Relaxed structures from a DFT study of these cases:
- the reaction Zr* + F* + Al(CH3)3(g) → Zr(CH3)* + AlF(CH3)2(g) at a top Zr atom (originally bonded to 6 F) on β-ZrF4(100)
- the etch reaction ZrF4(s) + CH4(g) → ZrF3(CH3)(g) + HF(g) of bulk ZrF4 (C2/c)
- the reaction Zr* + 4 F* + Al(CH3)3(g) → Zr vacancy + ZrF3(CH3)(g) + AlF(CH3)2(g) at a top Zr atom (originally bonded to 6 F) on β-ZrF4(100)
- the reaction Zr* + 4 F* + CH4(g) → Zr vacancy + ZrF3(CH3)(g) + HF(g) at a top Zr atom (originally bonded to 6 F) on β-ZrF4(100)
- the reaction Zr* + F* + CH4(g) → Zr(CH3)* + HF(g) at a top Zr atom (originally bonded to 6 F) on β-ZrF4(100)
- the reaction Zr(CH3)* + 3 F* → Zr vacancy + ZrF3(CH3)(g) at a top Zr atom (originally bonded to 6 F) on β-ZrF4(100)
- the reaction Zr* + 4 F* → Zr vacancy + ZrF4(g) at a top Zr atom (originally bonded to 6 F) on β-ZrF4(100)
- a top Zr atom (originally bonded to 6 F) carrying 1 CH3 (the surface has 1 F fewer) on β-ZrF4(100)

They can include metastable forms and reference structures, such as a clean host or a free molecule. Learned potentials proposed many of the starting structures, and made any amorphous part.

A slab (CF127H3Zr32), relaxed in r2SCAN+rVV10 with the first 54 atoms held:
163
Lattice="12.5928 0 0 3.1541 12.1914 0 0 0 32.5" pbc="T T F"
F 8.293 0.229 6.013
F 3.203 1.425 6
F 3.574 6.325 6.014
F 11.076 7.521 6
F 10.513 4.226 6.604
F 6.764 6.041 6.618
F 5.794 10.322 6.604
F 14.638 12.137 6.618
F 1.495 4.386 6.896
F 9.369 10.482 6.896
F 5.878 0.895 7.079
F 13.751 6.991 7.079
F 4.005 3.724 7.285
F 11.879 9.819 7.285
Zr 4.113 1.719 7.613
Zr 2.83 5.574 7.57
Zr 11.987 7.815 7.613
Zr 10.704 11.67 7.57
F 10.845 2.102 8.087
F 6.126 8.197 8.088
F 8.74 5.354 8.188
F 4.021 11.45 8.188
F 11.486 5.972 8.32
F 6.767 12.068 8.32
F 4.787 5.819 8.4
F 12.66 11.915 8.4
Zr 11.532 0.152 8.48
Zr 10.416 4.125 8.471
Zr 6.812 6.248 8.48
Zr 5.697 10.221 8.471
F 7.436 0.999 9.049
F 2.662 2.151 9
F 2.717 7.094 9.049
F 10.536 8.247 9.001
F 0.376 1.393 9.327
F 5.309 2.244 9.284
F 8.855 3.015 9.265
F 12.305 3.808 9.312
F 6.688 4.335 9.289
F 8.249 7.488 9.327
F 13.182 8.34 9.285
F 4.135 9.111 9.265
F 7.586 9.904 9.312
F 14.561 10.431 9.289
F 2.225 4.56 9.396
F 10.1 10.656 9.396
F 10.72 0.757 10.428
Zr 7.088 2.545 10.386
Zr 1.327 2.974 10.4
F 10.132 5.055 10.414
F 6.001 6.853 10.428
Zr 2.369 8.641 10.386
Zr 9.201 9.069 10.4
F 5.413 11.15 10.414
F 6.186 0.964 11.445
F 14.086 7.044 11.429
F 9.705 7.29 11.444
F 1.836 1.195 11.454
F 8.636 1.639 11.493
F 3.115 3.347 11.462
F 8.03 4.053 11.459
F 13.395 4.633 11.548
F 3.922 7.739 11.489
F 10.955 9.442 11.511
F 3.315 10.148 11.459
F 8.67 10.747 11.531
F 12.283 2.457 11.572
F 5.628 3.466 11.567
F 7.56 8.559 11.563
F 13.501 9.579 11.559
Zr 9.381 5.391 12.34
Zr 4.662 11.485 12.347
F 12.209 0.091 12.356
Zr 10.608 1.462 12.368
F 10.291 3.484 12.388
F 7.497 6.195 12.355
Zr 5.887 7.561 12.366
F 5.575 9.586 12.395
F 5.099 5.684 12.758
F 11.385 5.686 12.756
F 6.669 11.784 12.795
F 12.96 11.783 12.753
F 2.697 5.205 13.107
Zr 13.396 5.996 13.149
F 12.471 7.885 13.109
F 10.559 11.264 13.148
F 4.596 1.79 13.233
Zr 4.292 3.819 13.164
Zr 12.176 9.914 13.185
Zr 8.687 12.08 13.158
F 6.931 1.283 13.921
F 2.573 2.878 13.919
F 1.485 0.636 13.974
F 9.318 1.79 13.99
F 8.617 4.339 14.018
F 9.387 6.762 13.958
F 2.171 7.364 13.968
F 4.57 7.883 13.975
F 8.372 10.095 13.992
F 3.885 10.418 14.016
F 11.821 1.837 14.095
F 6.219 3.672 14.076
F 13.051 4.097 14.069
F 7.073 7.94 14.082
F 10.579 8.93 14.11
F 14.076 9.739 14.086
F 4.99 0.109 15.12
Zr 0.99 2.327 15.122
Zr 7.813 2.724 15.11
F 4.126 4.563 15.109
F 12.703 6.343 15.078
Zr 8.84 8.401 15.134
Zr 3.097 8.811 15.126
F 12.041 10.745 15.121
F 2.795 1.53 16.019
F 9.569 3.191 16.114
F 4.847 9.261 16.133
F 8.22 0.939 16.215
F 6.053 2.196 16.184
F 8.072 6.753 16.207
F 3.502 7.014 16.188
F 13.95 8.302 16.244
F 1.883 3.854 16.286
F 10.438 7.569 16.278
F 9.719 10.016 16.253
F 0.484 0.769 16.396
F 12.125 3.056 16.422
F 7.358 4.215 16.522
F 7.425 9.136 16.46
F 15.228 10.366 16.469
Zr 4.506 1.112 17.045
Zr 12.357 7.217 17.036
Zr 3.34 5.123 17.064
F 11.442 5.369 17.115
Zr 11.185 11.225 17.055
F 6.702 11.467 17.094
F 5.388 5.705 17.192
F 11.96 9.292 17.315
F 13.236 11.74 17.294
F 4.131 3.215 17.392
F 14.067 6.032 17.395
F 9.362 12.169 17.492
Zr 10.698 3.541 17.928
Zr 7.301 5.735 17.902
Zr 5.991 9.624 17.947
Zr 15.168 11.845 17.895
F 9.225 5.177 18.219
F 4.489 11.154 18.209
F 11.561 1.571 18.371
F 6.97 7.65 18.437
F 9.177 2.612 18.628
F 4.539 8.586 18.645
F 4.19 1.106 18.896
F 3.446 5.253 18.93
F 12.205 7.224 18.907
F 11.288 11.23 18.933
F 11.641 4.047 19.48
F 6.788 4.924 19.514
F 6.928 10.162 19.489
H 14.918 10.039 19.887
C 14.836 11.135 19.92
H 13.822 11.4 20.241
H 15.552 11.492 20.665

A slab (CF127H3Zr32), relaxed in r2SCAN+rVV10 with the first 54 atoms held:
163
Lattice="12.5928 0 0 3.1541 12.1914 0 0 0 32.5" pbc="T T F"
F 8.293 0.229 6.013
F 3.203 1.425 6
F 3.574 6.325 6.014
F 11.076 7.521 6
F 10.513 4.226 6.604
F 6.764 6.041 6.618
F 5.794 10.322 6.604
F 14.638 12.137 6.618
F 1.495 4.386 6.896
F 9.369 10.482 6.896
F 5.878 0.895 7.079
F 13.751 6.991 7.079
F 4.005 3.724 7.285
F 11.879 9.819 7.285
Zr 4.113 1.719 7.613
Zr 2.83 5.574 7.57
Zr 11.987 7.815 7.613
Zr 10.704 11.67 7.57
F 10.845 2.102 8.087
F 6.126 8.197 8.088
F 8.74 5.354 8.188
F 4.021 11.45 8.188
F 11.486 5.972 8.32
F 6.767 12.068 8.32
F 4.787 5.819 8.4
F 12.66 11.915 8.4
Zr 11.532 0.152 8.48
Zr 10.416 4.125 8.471
Zr 6.812 6.248 8.48
Zr 5.697 10.221 8.471
F 7.436 0.999 9.049
F 2.662 2.151 9
F 2.717 7.094 9.049
F 10.536 8.247 9.001
F 0.376 1.393 9.327
F 5.309 2.244 9.284
F 8.855 3.015 9.265
F 12.305 3.808 9.312
F 6.688 4.335 9.289
F 8.249 7.488 9.327
F 13.182 8.34 9.285
F 4.135 9.111 9.265
F 7.586 9.904 9.312
F 14.561 10.431 9.289
F 2.225 4.56 9.396
F 10.1 10.656 9.396
F 10.72 0.757 10.428
Zr 7.088 2.545 10.386
Zr 1.327 2.974 10.4
F 10.132 5.055 10.414
F 6.001 6.853 10.428
Zr 2.369 8.641 10.386
Zr 9.201 9.069 10.4
F 5.413 11.15 10.414
F 1.834 1.192 11.445
F 8.028 4.062 11.449
F 14.076 7.052 11.441
F 6.204 0.961 11.455
F 8.637 1.647 11.482
F 3.097 3.351 11.485
F 9.706 7.293 11.46
F 3.922 7.73 11.496
F 10.981 9.441 11.464
F 13.503 9.577 11.543
F 3.312 10.138 11.483
F 8.673 10.741 11.537
F 12.282 2.457 11.562
F 5.622 3.473 11.562
F 13.397 4.638 11.551
F 7.565 8.552 11.568
Zr 9.381 5.39 12.338
F 12.212 0.087 12.367
Zr 10.61 1.466 12.361
F 10.293 3.49 12.383
F 7.49 6.197 12.369
Zr 5.883 7.558 12.373
F 5.577 9.578 12.375
Zr 4.664 11.484 12.352
F 12.966 11.784 12.73
F 5.093 5.683 12.784
F 11.383 5.7 12.777
F 6.671 11.777 12.767
F 2.694 5.193 13.148
Zr 12.185 9.918 13.149
F 10.565 11.279 13.106
F 4.593 1.784 13.175
Zr 4.284 3.807 13.177
Zr 13.401 5.988 13.168
F 12.489 7.894 13.169
Zr 8.678 12.085 13.158
F 10.503 8.922 13.943
F 1.501 0.649 13.953
F 6.884 1.232 14.013
F 9.273 1.776 13.951
F 2.607 2.851 14.002
F 8.602 4.329 13.991
F 9.358 6.724 13.992
F 2.185 7.385 13.954
F 4.595 7.899 14.007
F 8.362 10.164 14.025
F 11.787 1.862 14.072
F 6.223 3.635 14.063
F 13.053 4.064 14.054
F 7.1 7.979 14.086
F 14.127 9.77 14.055
F 3.986 10.405 14.081
F 4.823 0.186 15.114
Zr 7.827 2.722 15.107
F 4.145 4.523 15.13
F 12.776 6.298 15.112
Zr 8.889 8.431 15.091
Zr 3.084 8.826 15.142
F 12.029 10.658 15.067
Zr 0.944 2.298 15.155
F 9.608 3.212 16.034
F 0.257 0.647 16.204
F 8.235 0.979 16.222
F 2.668 1.509 16.171
F 6.059 2.273 16.233
F 3.443 6.955 16.161
F 10.51 7.552 16.162
F 13.938 8.323 16.246
F 9.813 9.975 16.199
F 1.856 3.884 16.271
F 8.067 6.927 16.318
F 4.862 8.987 16.341
F 7.488 9.312 16.417
F 12.155 3.029 16.489
F 7.423 4.291 16.467
F 2.786 10.351 16.484
Zr 4.522 1.17 17.031
Zr 3.304 5.107 17.056
F 11.444 5.337 17.11
F 5.376 5.593 17.14
Zr 12.356 7.202 17.06
Zr 11.276 11.232 17.051
F 13.254 11.681 17.13
F 6.548 11.536 17.197
F 9.34 12.127 17.325
F 4.079 3.195 17.445
F 11.949 9.263 17.377
F 14.057 6.045 17.468
Zr 10.597 3.55 17.92
Zr 7.275 5.754 17.868
Zr 6.11 9.696 17.873
Zr 15.258 11.896 18.016
F 11.055 1.536 18.201
F 9.218 5.386 18.19
F 6.52 7.669 18.302
H 1.155 1.973 18.547
F 8.873 2.934 18.531
F 4.366 10.462 18.461
F 4.423 1.061 18.902
F 3.496 5.338 18.913
F 12.105 7.169 18.918
F 11.255 11.324 18.921
C 0.972 1.03 19.073
H 1.938 0.58 19.315
F 11.533 3.959 19.503
F 7.054 9.977 19.475
F 14.506 10.985 19.486
F 6.81 5.172 19.585
H 0.498 1.302 20.024

A slab (CF127H3Zr32), relaxed in r2SCAN+rVV10 with the first 54 atoms held:
163
Lattice="12.5928 0 0 3.1541 12.1914 0 0 0 32.5" pbc="T T F"
F 8.293 0.229 6.013
F 3.203 1.425 6
F 3.574 6.325 6.014
F 11.076 7.521 6
F 10.513 4.226 6.604
F 6.764 6.041 6.618
F 5.794 10.322 6.604
F 14.638 12.137 6.618
F 1.495 4.386 6.896
F 9.369 10.482 6.896
F 5.878 0.895 7.079
F 13.751 6.991 7.079
F 4.005 3.724 7.285
F 11.879 9.819 7.285
Zr 4.113 1.719 7.613
Zr 2.83 5.574 7.57
Zr 11.987 7.815 7.613
Zr 10.704 11.67 7.57
F 10.845 2.102 8.087
F 6.126 8.197 8.088
F 8.74 5.354 8.188
F 4.021 11.45 8.188
F 11.486 5.972 8.32
F 6.767 12.068 8.32
F 4.787 5.819 8.4
F 12.66 11.915 8.4
Zr 11.532 0.152 8.48
Zr 10.416 4.125 8.471
Zr 6.812 6.248 8.48
Zr 5.697 10.221 8.471
F 7.436 0.999 9.049
F 2.662 2.151 9
F 2.717 7.094 9.049
F 10.536 8.247 9.001
F 0.376 1.393 9.327
F 5.309 2.244 9.284
F 8.855 3.015 9.265
F 12.305 3.808 9.312
F 6.688 4.335 9.289
F 8.249 7.488 9.327
F 13.182 8.34 9.285
F 4.135 9.111 9.265
F 7.586 9.904 9.312
F 14.561 10.431 9.289
F 2.225 4.56 9.396
F 10.1 10.656 9.396
F 10.72 0.757 10.428
Zr 7.088 2.545 10.386
Zr 1.327 2.974 10.4
F 10.132 5.055 10.414
F 6.001 6.853 10.428
Zr 2.369 8.641 10.386
Zr 9.201 9.069 10.4
F 5.413 11.15 10.414
F 6.189 0.966 11.449
F 3.125 3.346 11.442
F 9.706 7.288 11.439
F 3.311 10.157 11.449
F 1.833 1.198 11.47
F 8.639 1.631 11.495
F 8.031 4.04 11.481
F 13.397 4.639 11.539
F 14.083 7.055 11.451
F 3.918 7.742 11.479
F 10.965 9.447 11.493
F 8.672 10.743 11.542
F 12.287 2.456 11.578
F 5.633 3.473 11.554
F 7.56 8.556 11.556
F 13.498 9.572 11.562
Zr 9.381 5.39 12.348
Zr 4.66 11.482 12.345
F 12.21 0.098 12.364
Zr 10.604 1.46 12.374
F 10.295 3.479 12.382
F 7.493 6.185 12.361
Zr 5.888 7.563 12.359
F 5.574 9.589 12.386
F 5.099 5.685 12.737
F 11.388 5.681 12.751
F 6.661 11.803 12.8
F 12.97 11.778 12.785
Zr 4.304 3.823 13.144
F 2.697 5.198 13.09
F 12.465 7.878 13.146
F 10.567 11.285 13.146
F 4.613 1.799 13.23
Zr 13.392 5.993 13.155
Zr 12.16 9.903 13.182
Zr 8.686 12.079 13.169
F 6.924 1.293 13.941
F 2.573 2.848 13.86
F 9.379 6.757 13.937
F 4.539 7.864 13.944
F 1.458 0.61 14.016
F 9.319 1.797 14.003
F 13.068 4.092 14.035
F 2.148 7.313 14.036
F 10.51 8.944 14.031
F 8.339 10.13 14.016
F 3.874 10.409 13.992
F 11.826 1.849 14.115
F 6.25 3.682 14.065
F 8.69 4.318 14.073
F 7.052 7.97 14.056
F 14.085 9.716 14.074
F 4.996 0.142 15.133
Zr 1.029 2.353 15.084
Zr 7.803 2.728 15.13
F 4.131 4.533 15.074
F 12.649 6.302 15.103
Zr 8.809 8.395 15.146
Zr 3.105 8.803 15.119
F 12.023 10.652 15.133
F 2.782 1.494 16.003
F 4.895 9.275 16.038
F 8.03 6.736 16.112
F 8.193 0.869 16.196
F 6.075 2.22 16.24
F 1.941 3.843 16.235
F 3.528 7.05 16.223
F 10.483 7.598 16.192
F 9.715 10.007 16.247
F 9.574 2.952 16.272
F 12.159 3.254 16.344
F 13.929 8.351 16.253
F 0.408 0.971 16.526
F 7.48 4.254 16.503
F 7.444 9.13 16.494
F 2.709 10.366 16.458
Zr 12.367 7.254 17.031
Zr 4.497 1.1 17.058
Zr 3.405 5.127 17.068
Zr 11.163 11.196 17.06
F 6.714 11.445 17.095
F 11.23 5.456 17.215
F 5.404 5.573 17.162
F 13.244 11.583 17.216
F 14.048 6.008 17.294
F 4.097 3.176 17.408
F 11.914 9.269 17.426
F 9.347 12.152 17.509
Zr 15.151 11.874 17.835
Zr 10.82 3.595 17.851
Zr 5.891 9.627 17.921
Zr 7.421 5.795 17.974
F 11.095 1.561 18.199
F 4.488 11.331 18.156
F 6.472 7.624 18.255
F 9.054 4.225 18.501
F 4.227 8.873 18.547
F 8.936 6.783 18.597
F 4.181 1.074 18.909
F 3.373 5.256 18.933
F 12.326 7.159 18.903
F 11.343 11.377 18.931
F 11.886 3.796 19.391
F 6.681 5.005 19.519
F 6.804 10.091 19.503
C 14.863 11.452 19.94
H 15.1 10.388 20.073
H 13.82 11.626 20.225
H 15.518 12.025 20.601

A slab (CF127H3Zr32), relaxed in r2SCAN+rVV10 with the first 54 atoms held:
163
Lattice="12.5928 0 0 3.1541 12.1914 0 0 0 32.5" pbc="T T F"
F 8.293 0.229 6.013
F 3.203 1.425 6
F 3.574 6.325 6.014
F 11.076 7.521 6
F 10.513 4.226 6.604
F 6.764 6.041 6.618
F 5.794 10.322 6.604
F 14.638 12.137 6.618
F 1.495 4.386 6.896
F 9.369 10.482 6.896
F 5.878 0.895 7.079
F 13.751 6.991 7.079
F 4.005 3.724 7.285
F 11.879 9.819 7.285
Zr 4.113 1.719 7.613
Zr 2.83 5.574 7.57
Zr 11.987 7.815 7.613
Zr 10.704 11.67 7.57
F 10.845 2.102 8.087
F 6.126 8.197 8.088
F 8.74 5.354 8.188
F 4.021 11.45 8.188
F 11.486 5.972 8.32
F 6.767 12.068 8.32
F 4.787 5.819 8.4
F 12.66 11.915 8.4
Zr 11.532 0.152 8.48
Zr 10.416 4.125 8.471
Zr 6.812 6.248 8.48
Zr 5.697 10.221 8.471
F 7.436 0.999 9.049
F 2.662 2.151 9
F 2.717 7.094 9.049
F 10.536 8.247 9.001
F 0.376 1.393 9.327
F 5.309 2.244 9.284
F 8.855 3.015 9.265
F 12.305 3.808 9.312
F 6.688 4.335 9.289
F 8.249 7.488 9.327
F 13.182 8.34 9.285
F 4.135 9.111 9.265
F 7.586 9.904 9.312
F 14.561 10.431 9.289
F 2.225 4.56 9.396
F 10.1 10.656 9.396
F 10.72 0.757 10.428
Zr 7.088 2.545 10.386
Zr 1.327 2.974 10.4
F 10.132 5.055 10.414
F 6.001 6.853 10.428
Zr 2.369 8.641 10.386
Zr 9.201 9.069 10.4
F 5.413 11.15 10.414
F 1.822 1.185 11.449
F 8.027 4.065 11.439
F 9.727 7.304 11.445
F 6.201 0.95 11.451
F 8.639 1.645 11.486
F 3.101 3.311 11.5
F 14.118 7.061 11.46
F 3.932 7.739 11.475
F 10.961 9.467 11.497
F 13.477 9.605 11.509
F 3.304 10.149 11.47
F 8.698 10.751 11.542
F 12.275 2.462 11.553
F 5.637 3.45 11.602
F 13.395 4.632 11.558
F 7.561 8.568 11.562
Zr 9.385 5.396 12.326
F 7.511 6.217 12.339
F 12.207 0.096 12.382
Zr 10.62 1.469 12.365
F 10.284 3.491 12.382
Zr 5.868 7.564 12.374
F 5.571 9.591 12.394
Zr 4.663 11.486 12.361
F 5.127 5.675 12.774
F 11.389 5.669 12.765
F 6.68 11.772 12.809
F 12.953 11.782 12.759
F 2.71 5.205 13.055
F 12.481 7.876 13.057
Zr 12.193 9.89 13.129
F 4.596 1.769 13.229
Zr 4.281 3.821 13.19
Zr 13.404 5.988 13.186
F 10.572 11.249 13.232
Zr 8.693 12.08 13.165
F 6.939 1.299 13.913
F 1.521 0.67 13.966
F 9.326 1.801 13.96
F 8.551 4.338 13.97
F 9.394 6.753 13.954
F 4.519 7.906 13.964
F 14.095 9.707 14.015
F 8.362 10.088 13.973
F 3.894 10.448 14.033
F 11.841 1.906 14.069
F 2.661 2.872 14.085
F 13.131 4.112 14.122
F 2.135 7.305 14.109
F 7.056 7.946 14.076
F 10.614 8.911 14.099
F 6.148 3.633 14.179
Zr 7.836 2.73 15.096
F 4.098 4.721 15.087
F 12.593 6.373 15.075
Zr 8.834 8.391 15.11
F 12.149 10.696 15.146
F 5.05 0.117 15.172
Zr 0.982 2.29 15.202
Zr 3.084 8.874 15.203
F 9.606 3.243 16.015
F 8.386 0.879 16.106
F 4.895 9.255 16.112
F 9.753 10.082 16.122
F 2.725 1.409 16.22
F 8.032 6.751 16.156
F 0.275 0.679 16.255
F 6.23 2.074 16.309
F 3.464 7.113 16.299
F 10.406 7.599 16.307
F 13.803 8.395 16.258
F 1.915 3.822 16.352
F 12.168 3.066 16.483
F 7.369 4.233 16.48
F 7.478 9.15 16.461
F 15.214 10.403 16.489
Zr 11.284 11.2 16.9
Zr 4.569 1.115 17.088
Zr 3.339 5.149 17.053
F 11.458 5.348 17.119
Zr 12.322 7.209 17.059
F 4.213 3.208 17.243
F 5.377 5.732 17.225
F 14.052 6.055 17.348
F 6.924 11.455 17.288
F 11.768 9.319 17.532
F 9.662 12.087 17.679
F 12.995 11.569 17.797
Zr 10.595 3.563 17.902
Zr 7.317 5.72 17.901
Zr 6.03 9.534 17.975
F 11.01 1.529 18.074
F 4.556 10.953 18.11
Zr 15.313 11.972 18.124
F 9.272 5.345 18.193
F 8.883 2.894 18.502
F 7.134 7.633 18.453
H 1.273 1.991 18.566
F 4.667 8.347 18.591
F 3.387 5.094 18.921
F 12.197 7.17 18.93
F 4.549 1.218 18.953
C 0.873 1.208 19.224
F 11.529 3.898 19.504
F 6.797 4.919 19.512
F 6.873 10.056 19.58
F 14.826 10.949 19.632
H 1.715 0.712 19.711
H 12.875 1.718 19.992
